Relaxed structures: Pnma BaCO3(101) on I41/a AgTcO4(001)

1 cell of BaCO3(101) on 2 of AgTcO4(001), with [010] along [100]; the film is strained by −1.8% and −4.1% in the plane and +4.8% along its normal. The learned potential PET-MAD placed the film on the substrate, for up to three pairs of terminations. DFT then relaxed up to 6 Å on each side of the interface, with the rest of the substrate held and the rest of the film rigid, and the same atoms of each slab alone.

The interface (16 Ag, 16 Ba, 16 C, 112 O and 16 Tc atoms), relaxed in r2SCAN+rVV10:
176
Lattice="5.2266 0 0 0 10.4532 0 0 0 57.6" pbc="T T F"
O 3.758 0.839 6.808
O 1.46 4.388 6.807
O 3.758 6.066 6.808
O 1.46 9.615 6.807
Tc 2.61 5.226 7.756
Tc 2.61 10.452 7.756
Ag 5.222 2.613 7.89
Ag 5.222 7.839 7.89
O 1.785 1.201 8.702
O 3.436 4.027 8.706
O 1.785 6.427 8.702
O 3.436 9.254 8.706
O 4.447 1.225 9.795
O 0.774 4.006 9.789
O 4.447 6.452 9.795
O 0.774 9.233 9.789
Tc 5.226 0.001 10.735
Ag 2.609 2.612 10.672
Tc 5.226 5.227 10.735
Ag 2.609 7.839 10.672
O 1.219 0.755 11.693
O 4.009 4.471 11.695
O 1.219 5.981 11.693
O 4.009 9.697 11.695
O 4 1.883 12.681
O 1.227 3.343 12.681
O 4 7.11 12.681
O 1.227 8.57 12.681
Ag 2.613 0 13.647
Tc 0 2.613 13.647
Ag 2.613 5.227 13.647
Tc 0 7.84 13.647
O 0.73 1.387 14.613
O 4.497 3.84 14.613
O 0.73 6.613 14.613
O 4.497 9.067 14.613
O 3.343 1.387 15.542
O 1.883 3.84 15.542
O 3.343 6.613 15.542
O 1.883 9.067 15.542
Ag 0 0 16.508
Tc 2.613 2.613 16.508
Ag 0 5.227 16.508
Tc 2.613 7.84 16.508
O 1.387 1.883 17.474
O 3.84 3.343 17.474
O 1.387 7.11 17.474
O 3.84 8.57 17.474
O 3.84 0.73 18.404
O 1.387 4.497 18.404
O 3.84 5.957 18.404
O 1.387 9.723 18.404
Tc 2.613 0 19.37
Ag 0 2.613 19.37
Tc 2.613 5.227 19.37
Ag 0 7.84 19.37
O 1.883 1.227 20.336
O 3.343 4 20.336
O 1.883 6.453 20.336
O 3.343 9.226 20.336
O 4.497 1.227 21.265
O 0.73 4 21.265
O 4.497 6.453 21.265
O 0.73 9.226 21.265
Tc 0 0 22.231
Ag 2.613 2.613 22.231
Tc 0 5.227 22.231
Ag 2.613 7.84 22.231
O 1.227 0.73 23.197
O 4 4.497 23.197
O 1.227 5.957 23.197
O 4 9.723 23.197
O 4.005 1.864 24.149
O 1.201 8.595 24.137
O 1.28 3.321 24.218
O 3.985 7.114 24.186
Ag 2.628 0.054 25.14
Tc 5.224 2.603 25.131
Tc 0.002 7.85 25.128
Ag 2.606 5.189 25.179
O 4.475 3.85 26.053
O 0.784 6.619 26.06
O 4.509 9.055 26.134
O 0.652 1.395 26.165
O 1.866 9.121 26.975
O 3.384 6.614 27.09
O 3.205 1.291 27.22
O 1.991 3.866 27.361
Tc 2.529 7.851 27.942
Ag 0.105 5.205 28.019
Ag 0.105 0.019 28.106
Tc 2.88 2.655 28.228
O 4.409 3.251 28.776
O 1.225 7.119 28.8
O 3.612 8.541 29.07
O 1.974 2.155 29.571
O 4.765 0.611 30.184
O 3.395 5.138 30.515
O 1.167 5.065 30.741
C 2.304 5.605 30.986
Ba 4.966 7.285 31.088
O 1.023 9.622 31.071
C 0.087 0.035 31.193
Ba 4.865 3.056 31.537
O 2.338 6.685 31.724
O 4.909 0.372 32.391
O 2.252 2.541 32.557
Ba 2.311 0.056 33.425
C 2.268 3.479 33.44
O 4.931 7.132 33.705
O 3.398 3.955 33.843
O 1.161 3.967 33.879
Ba 2.31 6.422 34.428
C 4.931 8.201 34.427
O 0.817 8.712 34.817
O 3.813 8.721 34.793
O 1.191 1.317 35.679
O 3.418 1.315 35.691
Ba 4.917 3.536 36.142
C 2.302 1.753 36.166
O 0.818 6.052 36.619
O 3.795 6.054 36.615
Ba 4.916 9.922 37.043
O 2.301 2.633 37.099
C 4.919 6.481 37.081
O 2.301 9.608 37.833
O 4.918 7.317 38.065
O 4.913 3.843 38.799
C 2.303 10.443 38.817
Ba 2.305 6.996 38.86
O 1.179 0.417 39.281
O 3.428 0.414 39.284
C 4.916 4.72 39.737
Ba 2.304 2.932 39.758
O 0.812 5.141 40.219
O 3.795 5.142 40.221
O 1.185 8.321 41.054
O 3.423 8.324 41.061
Ba 4.917 0.077 41.516
C 2.302 8.748 41.54
O 0.818 2.594 41.993
O 3.795 2.595 41.989
Ba 4.916 6.463 42.417
C 4.919 3.023 42.455
O 2.301 9.628 42.473
O 2.301 6.15 43.207
O 4.918 3.859 43.439
O 4.913 0.385 44.173
Ba 2.305 3.538 44.234
C 2.303 6.985 44.191
O 1.179 7.412 44.655
O 3.428 7.408 44.658
C 4.916 1.262 45.111
Ba 2.304 9.927 45.132
O 0.812 1.682 45.593
O 3.795 1.683 45.595
O 1.196 4.781 46.481
O 3.415 4.782 46.483
C 2.307 5.285 46.888
Ba 4.919 7.004 46.89
O 0.814 9.482 47.422
O 3.805 9.487 47.418
O 2.306 6.316 47.667
C 4.923 9.958 47.85
Ba 4.916 2.965 47.86
O 4.921 0.42 48.755
O 2.305 2.416 48.753
C 2.306 3.473 49.526
Ba 2.309 10.392 49.542
O 4.92 7.027 49.676
O 1.19 3.996 49.862
O 3.416 3.979 49.882
Ba 2.309 6.372 50.316
C 4.923 8.108 50.415
O 0.815 8.604 50.773
O 3.8 8.606 50.775

The strained slab of Pnma BaCO3(101) alone (16 Ba, 16 C and 48 O atoms), relaxed in r2SCAN+rVV10:
80
Lattice="5.2266 0 0 0 10.4532 0 0 0 33.6" pbc="T T F"
O 1.183 4.86 6.681
O 3.425 4.857 6.685
C 2.304 5.361 7.038
Ba 4.918 7.102 7.098
O 0.811 9.476 7.559
O 3.805 9.484 7.551
O 2.304 6.45 7.765
Ba 4.92 3.056 7.891
C 4.922 9.995 7.916
O 4.923 0.581 8.706
O 2.307 2.582 8.681
Ba 2.309 0.036 9.579
C 2.307 3.495 9.586
O 4.922 7.151 9.751
O 1.189 3.972 10.018
O 3.425 3.969 10.021
Ba 2.309 6.456 10.536
C 4.922 8.177 10.539
O 3.811 8.674 10.95
O 0.807 8.672 10.951
O 1.194 1.321 11.845
O 3.425 1.32 11.847
C 2.309 1.755 12.322
Ba 4.924 3.537 12.298
O 0.825 6.054 12.775
O 3.802 6.055 12.771
C 4.926 6.483 13.236
Ba 4.923 9.923 13.198
O 2.309 2.635 13.255
O 2.308 9.61 13.988
O 4.925 7.319 14.22
O 4.92 3.845 14.954
Ba 2.312 6.998 15.015
C 2.311 10.445 14.973
O 1.186 0.419 15.437
O 3.435 0.415 15.44
Ba 2.311 2.934 15.913
C 4.923 4.722 15.893
O 0.819 5.142 16.374
O 3.802 5.144 16.377
O 1.192 8.323 17.209
O 3.431 8.326 17.217
Ba 4.924 0.079 17.672
C 2.309 8.749 17.696
O 0.825 2.596 18.149
O 3.802 2.597 18.145
C 4.926 3.024 18.61
Ba 4.923 6.465 18.573
O 2.309 9.629 18.629
O 2.308 6.152 19.362
O 4.925 3.86 19.594
O 4.92 0.387 20.328
C 2.311 6.986 20.347
Ba 2.312 3.539 20.389
O 1.186 7.414 20.811
O 3.435 7.41 20.814
C 4.923 1.263 21.267
Ba 2.311 9.928 21.287
O 0.819 1.684 21.748
O 3.802 1.685 21.751
O 1.204 4.783 22.636
O 3.423 4.784 22.639
C 2.314 5.287 23.043
Ba 4.926 7.006 23.045
O 0.822 9.484 23.578
O 3.813 9.489 23.573
O 2.313 6.317 23.822
Ba 4.924 2.967 24.015
C 4.93 9.959 24.005
O 4.929 0.421 24.91
O 2.313 2.417 24.908
C 2.314 3.474 25.681
Ba 2.316 10.393 25.698
O 4.928 7.028 25.831
O 1.197 3.997 26.018
O 3.423 3.981 26.037
Ba 2.316 6.373 26.472
C 4.93 8.11 26.571
O 0.822 8.606 26.928
O 3.808 8.608 26.93
